Relaxed structures: I4/mmm NbGa3(001) on Fm-3m TaN(100)

5 cells of NbGa3(001) on 8 of TaN(100), with [2-10] along [001]; the film is strained by +3.9% and +3.9% in the plane and −1.8% along its normal. The learned potential PET-MAD placed the film on the substrate, for up to three pairs of terminations. DFT then relaxed up to 6 Å on each side of the interface, with the rest of the substrate held and the rest of the film rigid, and the same atoms of each slab alone.

The interface (45 Ga, 48 N, 15 Nb and 48 Ta atoms), relaxed in r2SCAN+rVV10:
156
Lattice="6.2063 6.2063 0 -6.2063 6.2063 0 0 0 38.4" pbc="T T F"
N -0.277 3.003 7.007
N 2.826 3.003 7.007
N -3.381 6.106 7.007
N -0.277 6.106 7.007
N 2.826 6.106 7.007
N 5.929 6.106 7.007
N -0.277 9.209 7.007
N 2.826 9.209 7.007
Ta 1.272 1.448 7.368
Ta -1.831 4.551 7.368
Ta 1.272 4.551 7.368
Ta 4.376 4.551 7.368
Ta -1.831 7.654 7.368
Ta 1.272 7.654 7.368
Ta 4.376 7.654 7.368
Ta 1.272 10.757 7.368
Ta -0.238 3.025 9.293
Ta 2.865 3.025 9.293
Ta -3.341 6.128 9.293
Ta -0.238 6.128 9.293
Ta 2.865 6.128 9.293
Ta 5.969 6.128 9.293
Ta -0.238 9.231 9.293
Ta 2.865 9.231 9.293
N 1.314 1.476 9.544
N -1.789 4.58 9.544
N 1.314 4.58 9.544
N 4.418 4.579 9.544
N -1.789 7.683 9.544
N 1.314 7.683 9.544
N 4.418 7.683 9.544
N 1.314 10.786 9.544
N -0.301 3.011 11.548
N 2.802 3.011 11.548
N -3.404 6.114 11.548
N -0.301 6.114 11.548
N 2.802 6.114 11.548
N 5.905 6.114 11.548
N -0.301 9.217 11.548
N 2.802 9.217 11.548
Ta 1.259 1.462 11.759
Ta -1.844 4.565 11.759
Ta 1.259 4.565 11.759
Ta 4.362 4.565 11.759
Ta -1.844 7.668 11.759
Ta 1.259 7.668 11.759
Ta 4.362 7.668 11.759
Ta 1.259 10.771 11.759
N 1.261 1.705 13.796
Ta -0.492 3.029 13.807
Ta 2.828 3.213 13.8
Ta 2.813 5.916 13.778
Ta -3.578 6.116 13.83
Ta 6.112 6.122 13.818
Ta -0.281 6.297 13.834
N 1.507 7.687 13.793
Ta -0.293 9.024 13.808
Ta 3.015 9.243 13.849
N -1.598 10.781 13.821
N 1.031 4.55 13.886
N -1.835 4.815 13.898
N 4.351 7.438 13.858
N -2.073 7.66 13.865
N 1.259 10.537 13.858
Ta 1.217 1.37 15.864
Ta 4.235 4.524 15.89
Ta 1.162 7.614 15.862
Ta 4.4 7.788 15.937
Ta 1.314 10.862 15.942
N 2.754 2.936 16.043
Ta -1.897 4.473 16.003
Ta 1.345 4.614 15.978
N 5.849 6.074 16.045
N 2.869 6.21 16.019
Ta -1.744 7.696 15.95
N -0.244 9.285 16.046
N -0.226 3.074 16.097
N -0.343 6.048 16.124
N -3.334 6.173 16.113
N 2.728 9.169 16.099
N 4.358 4.55 17.921
N 1.232 1.459 18.008
N 1.249 7.653 18.008
N -1.794 7.66 18.14
N 4.314 7.689 18.129
N 1.282 10.827 18.131
N 1.235 4.515 18.151
N -1.859 4.561 18.216
Ta 2.767 2.9 18.289
Ta 2.707 6.138 18.262
Ta 5.929 6.206 18.279
Ta -0.18 9.194 18.287
Ta -0.265 2.967 18.439
Ta -0.251 6.148 18.446
Ta -3.438 6.187 18.435
Ta 2.75 9.178 18.427
Ga 4.36 4.565 20.176
Nb 1.66 4.331 20.334
Nb 4.122 7.263 20.324
Nb -1.611 8.074 20.336
Nb 0.853 11.006 20.327
Nb -1.847 4.562 20.501
Ga 0.113 2.281 20.935
Ga 0.447 6.54 20.938
Ga -3.831 6.871 20.925
Ga 2.068 8.797 20.921
Ga -2.195 2.678 22.749
Ga -3.738 4.911 22.746
Ga -1.508 6.459 22.749
Ga 0.042 4.223 22.758
Ga 2.56 5.204 22.808
Ga 4.997 6.374 22.805
Ga -2.479 8.972 22.812
Ga -0.045 10.143 22.807
Ga 1.261 1.471 23.041
Ga 1.258 7.681 23.039
Nb -0.576 2.09 24.955
Ga 1.885 3.37 24.982
Ga -1.847 4.571 24.994
Nb 4.36 4.573 24.953
Ga -5.574 5.774 24.98
Nb 0.635 5.841 24.955
Ga 3.158 7.05 24.979
Nb -3.112 7.053 24.957
Ga -0.644 8.302 24.979
Nb 1.88 9.51 24.957
Ga 1.256 1.468 27.132
Ga -2.468 2.709 27.132
Ga 0.015 3.953 27.132
Ga -3.709 5.194 27.132
Ga 2.497 5.192 27.132
Ga -1.226 6.433 27.132
Ga 4.979 6.435 27.132
Ga 1.256 7.677 27.132
Ga -2.468 8.918 27.132
Ga 0.015 10.157 27.132
Nb 1.881 3.327 29.226
Nb -1.842 4.569 29.226
Nb -5.566 5.81 29.226
Nb 3.122 7.051 29.226
Nb -0.601 8.293 29.226
Ga -0.598 2.088 29.271
Ga 4.367 4.571 29.271
Ga 0.643 5.812 29.271
Ga -3.081 7.053 29.271
Ga 1.884 9.536 29.271
Ga 1.263 1.468 31.416
Ga -2.461 2.709 31.416
Ga 0.016 3.959 31.421
Ga -3.708 5.201 31.421
Ga 2.504 5.191 31.416
Ga -1.22 6.433 31.416
Ga 4.981 6.442 31.421
Ga 1.257 7.683 31.421
Ga -2.467 8.924 31.421
Ga 0.022 10.156 31.416

The strained slab of I4/mmm NbGa3(001) alone (45 Ga and 15 Nb atoms), relaxed in r2SCAN+rVV10:
60
Lattice="6.2063 6.2063 0 -6.2063 6.2063 0 0 0 25.6" pbc="T T F"
Ga 4.312 4.529 7.342
Ga 0.585 5.772 7.341
Ga -3.142 7.015 7.342
Ga -0.66 2.046 7.352
Ga 1.83 9.495 7.351
Nb 1.833 3.293 7.757
Nb -1.897 4.541 7.757
Nb -5.62 5.772 7.758
Nb 3.066 7.004 7.757
Nb -0.661 8.252 7.757
Ga 1.206 1.428 9.767
Ga -2.517 2.67 9.769
Ga -0.034 3.916 9.765
Ga -3.759 5.151 9.766
Ga 2.451 5.151 9.767
Ga -1.279 6.396 9.766
Ga 4.93 6.396 9.766
Ga 1.206 7.631 9.765
Ga -2.518 8.877 9.765
Ga -0.034 10.118 9.767
Ga 1.826 3.29 11.881
Ga -1.897 4.532 11.884
Ga -5.621 5.773 11.883
Ga 3.067 7.014 11.885
Ga -0.655 8.256 11.882
Nb -0.657 2.049 11.986
Nb 4.309 4.531 11.986
Nb 0.585 5.773 11.986
Nb -3.139 7.014 11.986
Nb 1.828 9.497 11.986
Ga 1.204 1.429 14.115
Ga -2.52 2.67 14.115
Ga -0.037 3.914 14.115
Ga -3.761 5.155 14.115
Ga 2.445 5.153 14.115
Ga -1.278 6.394 14.115
Ga 4.928 6.396 14.115
Ga 1.204 7.637 14.115
Ga -2.52 8.879 14.115
Ga -0.037 10.118 14.115
Nb 1.829 3.288 16.209
Nb -1.894 4.529 16.209
Nb -5.618 5.771 16.209
Nb 3.071 7.012 16.209
Nb -0.653 8.253 16.209
Ga -0.65 2.049 16.253
Ga 4.315 4.532 16.253
Ga 0.591 5.773 16.253
Ga -3.133 7.014 16.253
Ga 1.832 9.497 16.253
Ga 1.211 1.428 18.398
Ga -2.513 2.67 18.398
Ga -0.036 3.92 18.403
Ga -3.76 5.161 18.403
Ga 2.452 5.152 18.398
Ga -1.272 6.393 18.398
Ga 4.929 6.402 18.403
Ga 1.205 7.644 18.403
Ga -2.519 8.885 18.403
Ga -0.03 10.117 18.398

The interface (45 Ga, 48 N, 15 Nb and 48 Ta atoms), relaxed in r2SCAN+rVV10:
156
Lattice="6.2063 6.2063 0 -6.2063 6.2063 0 0 0 38.4" pbc="T T F"
N -0.277 3.003 6.697
N 2.826 3.003 6.697
N -3.381 6.106 6.697
N -0.277 6.106 6.697
N 2.826 6.106 6.697
N 5.929 6.106 6.697
N -0.277 9.209 6.697
N 2.826 9.209 6.697
Ta 1.272 1.448 7.059
Ta -1.831 4.551 7.059
Ta 1.272 4.551 7.059
Ta 4.376 4.551 7.059
Ta -1.831 7.654 7.059
Ta 1.272 7.654 7.059
Ta 4.376 7.654 7.059
Ta 1.272 10.757 7.059
Ta -0.238 3.025 8.984
Ta 2.865 3.025 8.984
Ta -3.341 6.128 8.984
Ta -0.238 6.128 8.984
Ta 2.865 6.128 8.984
Ta 5.969 6.128 8.984
Ta -0.238 9.231 8.984
Ta 2.865 9.231 8.984
N 1.314 1.476 9.235
N -1.789 4.58 9.235
N 1.314 4.58 9.235
N 4.418 4.579 9.235
N -1.789 7.683 9.235
N 1.314 7.683 9.235
N 4.418 7.683 9.235
N 1.314 10.786 9.235
N -0.301 3.011 11.239
N 2.802 3.011 11.239
N -3.404 6.114 11.239
N -0.301 6.114 11.239
N 2.802 6.114 11.239
N 5.905 6.114 11.239
N -0.301 9.217 11.239
N 2.802 9.217 11.239
Ta 1.259 1.462 11.45
Ta -1.844 4.565 11.45
Ta 1.259 4.565 11.45
Ta 4.362 4.565 11.45
Ta -1.844 7.668 11.45
Ta 1.259 7.668 11.45
Ta 4.362 7.668 11.45
Ta 1.259 10.771 11.45
Ta -0.279 2.831 13.506
Ta 2.8 3.205 13.483
N 1.039 4.604 13.548
Ta 2.825 5.941 13.496
Ta -3.214 6.132 13.485
Ta -0.46 6.17 13.483
Ta 5.947 6.327 13.481
Ta -0.084 9.226 13.496
Ta 2.632 9.223 13.481
N -1.616 10.787 13.545
N 1.473 1.487 13.633
N -1.832 4.378 13.556
N 1.279 7.472 13.626
N 4.168 7.672 13.551
N -1.862 7.912 13.555
N 1.274 10.985 13.57
N -0.406 9.253 15.648
N 2.873 2.93 15.736
N -0.304 3.14 15.668
Ta 1.404 4.555 15.668
Ta 4.265 4.592 15.686
Ta -1.858 4.696 15.697
N 5.975 5.999 15.727
N -3.452 6.132 15.682
N -0.183 6.075 15.726
N 2.819 6.194 15.707
Ta -1.813 7.54 15.684
Ta 4.497 7.627 15.687
N 2.955 9.185 15.727
Ta 1.325 10.66 15.71
Ta 1.21 1.484 15.824
Ta 1.249 7.763 15.8
N 4.346 4.531 17.758
N -1.853 4.591 17.77
N 1.333 4.635 17.79
N -1.872 7.56 17.805
N 4.396 7.559 17.806
Ta -0.15 9.106 17.849
N 1.368 10.815 17.825
Ta -0.132 2.881 17.86
Ta 6.055 6.163 17.946
N -4.733 7.476 17.942
N 1.495 7.55 17.916
Ta 2.716 2.936 17.98
Ta -0.175 6.258 17.953
Ta 2.805 9.159 17.963
Ta 2.933 6.032 18.54
Ta -3.259 6.022 18.699
Ga -0.217 2.914 20.575
Ga -3.837 4.032 20.582
Ga 2.348 4.201 20.591
Ga -1.291 5.481 20.568
Ga 4.728 5.492 20.583
Ga -5.297 6.554 20.61
Ga 1.097 6.577 20.624
Ga 3.46 7.854 20.609
Ga -2.749 8.031 20.585
Ga -0.188 9.128 20.565
Nb -3.307 6.034 22.631
Nb -0.812 1.086 22.702
Ga 1.653 2.313 22.698
Ga -2.067 3.542 22.714
Nb 0.393 4.766 22.687
Ga -0.818 7.27 22.699
Nb 1.638 8.53 22.697
Nb -2.045 9.731 22.682
Ga 0.408 10.99 22.71
Ga 2.9 6.026 22.781
Ga -0.199 2.928 24.884
Ga -3.929 4.183 24.876
Ga 2.283 4.158 24.89
Ga -1.458 5.407 24.876
Ga 4.776 5.41 24.892
Ga -5.151 6.656 24.873
Ga 1.029 6.651 24.892
Ga -2.679 7.88 24.873
Ga 3.523 7.901 24.893
Ga -0.201 9.131 24.882
Nb 1.66 2.308 26.966
Nb -2.064 3.549 26.966
Nb 2.901 6.031 26.966
Nb -0.823 7.273 26.966
Nb 0.418 10.997 26.966
Ga -0.821 1.066 27.119
Ga 0.42 4.79 27.119
Ga -3.303 6.031 27.119
Ga 1.662 8.514 27.119
Ga -2.062 9.755 27.119
Ga -0.198 2.923 29.219
Ga -3.921 4.164 29.219
Ga 2.283 4.165 29.218
Ga -1.44 5.406 29.218
Ga 4.768 5.406 29.219
Ga -5.164 6.647 29.218
Ga 1.044 6.647 29.219
Ga -2.68 7.888 29.219
Ga 3.525 7.889 29.218
Ga -0.199 9.13 29.218
Nb -0.823 1.061 31.206
Nb 0.419 4.785 31.206
Nb -3.305 6.026 31.206
Nb 1.66 8.509 31.206
Nb -2.064 9.75 31.206
Ga 1.661 2.299 31.758
Ga -2.063 3.54 31.758
Ga 2.902 6.022 31.758
Ga -0.822 7.263 31.758
Ga 0.419 10.987 31.758

The strained slab of I4/mmm NbGa3(001) alone (45 Ga and 15 Nb atoms), relaxed in r2SCAN+rVV10:
60
Lattice="6.2063 6.2063 0 -6.2063 6.2063 0 0 0 25.6" pbc="T T F"
Ga -0.195 3.035 7.127
Ga -3.918 4.276 7.127
Ga 2.288 4.276 7.127
Ga -1.436 5.517 7.127
Ga 4.771 5.517 7.127
Ga -5.16 6.759 7.127
Ga 1.047 6.759 7.127
Ga -2.677 8 7.127
Ga 3.529 8 7.127
Ga -0.195 9.241 7.127
Nb -0.815 1.172 9.326
Ga 1.667 2.413 9.263
Ga -2.056 3.655 9.263
Nb 0.426 4.896 9.326
Nb -3.298 6.137 9.326
Ga 2.909 6.137 9.263
Ga -0.815 7.378 9.263
Nb 1.668 8.62 9.326
Nb -2.056 9.861 9.326
Ga 0.426 11.102 9.263
Ga -0.194 3.034 11.481
Ga -3.918 4.276 11.481
Ga 2.288 4.275 11.481
Ga -1.436 5.517 11.481
Ga 4.771 5.517 11.481
Ga -5.159 6.758 11.481
Ga 1.047 6.758 11.481
Ga -2.677 7.999 11.481
Ga 3.53 7.999 11.481
Ga -0.194 9.24 11.481
Nb 1.667 2.414 13.586
Nb -2.057 3.655 13.586
Nb 2.908 6.137 13.586
Nb -0.816 7.379 13.586
Nb 0.425 11.102 13.586
Ga -0.814 1.172 13.739
Ga 0.427 4.896 13.739
Ga -3.297 6.137 13.739
Ga 1.668 8.62 13.739
Ga -2.055 9.861 13.739
Ga -0.191 3.029 15.839
Ga -3.914 4.27 15.839
Ga 2.29 4.271 15.838
Ga -1.434 5.512 15.838
Ga 4.774 5.512 15.839
Ga -5.157 6.753 15.838
Ga 1.051 6.753 15.839
Ga -2.673 7.994 15.839
Ga 3.532 7.994 15.838
Ga -0.192 9.236 15.838
Nb -0.816 1.167 17.826
Nb 0.425 4.891 17.826
Nb -3.298 6.132 17.826
Nb 1.667 8.615 17.826
Nb -2.057 9.856 17.826
Ga 1.667 2.404 18.378
Ga -2.056 3.646 18.378
Ga 2.909 6.128 18.378
Ga -0.815 7.369 18.378
Ga 0.426 11.093 18.378
